Relaxed structures: Fm-3m Pt(100) on Pmc21 AlGaN2(010) [wurtzite (10-10)]

11 cells of Pt(100) on 5 of AlGaN2(010), with [01-3] along [10-1]; the film is strained by −2.2% and −4.0% in the plane and +4.5% along its normal. The learned potential PET-MAD placed the film on the substrate, for up to three pairs of terminations. DFT then relaxed up to 6 Å on each side of the interface, with the rest of the substrate held and the rest of the film rigid, and the same atoms of each slab alone.

The strained slab of Fm-3m Pt(100) alone (Pt66), relaxed in r2SCAN+rVV10:
66
Lattice="3.1415 5.0877 0 -12.5658 5.0877 0 0 0 24" pbc="T T F"
Pt -0.235 0.106 6.933
Pt -1.663 2.419 6.933
Pt -5.376 3.344 6.933
Pt 0.622 3.807 6.933
Pt -9.088 4.269 6.933
Pt -3.091 4.731 6.933
Pt -6.803 5.656 6.933
Pt -0.806 6.119 6.933
Pt -10.516 6.582 6.933
Pt -4.519 7.044 6.933
Pt -8.231 7.969 6.933
Pt 0.195 1.956 8.933
Pt -3.518 2.881 8.933
Pt -7.23 3.806 8.933
Pt -1.233 4.268 8.933
Pt -10.943 4.731 8.933
Pt -4.946 5.194 8.933
Pt 1.052 5.656 8.933
Pt -8.658 6.119 8.933
Pt -2.661 6.581 8.933
Pt -6.374 7.506 8.933
Pt -10.086 8.431 8.933
Pt -0.231 0.105 10.971
Pt -1.659 2.418 10.971
Pt -5.372 3.343 10.971
Pt 0.626 3.805 10.971
Pt -9.084 4.268 10.971
Pt -3.087 4.73 10.971
Pt -6.799 5.655 10.971
Pt -0.802 6.118 10.97
Pt -10.512 6.581 10.971
Pt -4.515 7.043 10.971
Pt -8.227 7.968 10.971
Pt 0.199 1.955 13.019
Pt -3.513 2.88 13.019
Pt -7.226 3.805 13.019
Pt -1.229 4.267 13.019
Pt -10.938 4.73 13.019
Pt -4.941 5.192 13.019
Pt 1.056 5.655 13.019
Pt -8.654 6.117 13.019
Pt -2.656 6.58 13.019
Pt -6.369 7.505 13.019
Pt -10.082 8.43 13.019
Pt -0.231 0.103 15.068
Pt -1.659 2.415 15.068
Pt -5.372 3.341 15.068
Pt 0.626 3.803 15.068
Pt -9.084 4.266 15.068
Pt -3.087 4.728 15.068
Pt -6.8 5.653 15.068
Pt -0.802 6.116 15.068
Pt -10.512 6.578 15.068
Pt -4.515 7.041 15.068
Pt -8.227 7.966 15.068
Pt 0.195 1.953 17.071
Pt -3.518 2.878 17.071
Pt -7.231 3.803 17.071
Pt -1.233 4.265 17.071
Pt -10.943 4.728 17.071
Pt -4.946 5.19 17.071
Pt 1.051 5.653 17.071
Pt -8.659 6.115 17.071
Pt -2.661 6.578 17.071
Pt -6.374 7.503 17.071
Pt -10.086 8.428 17.071
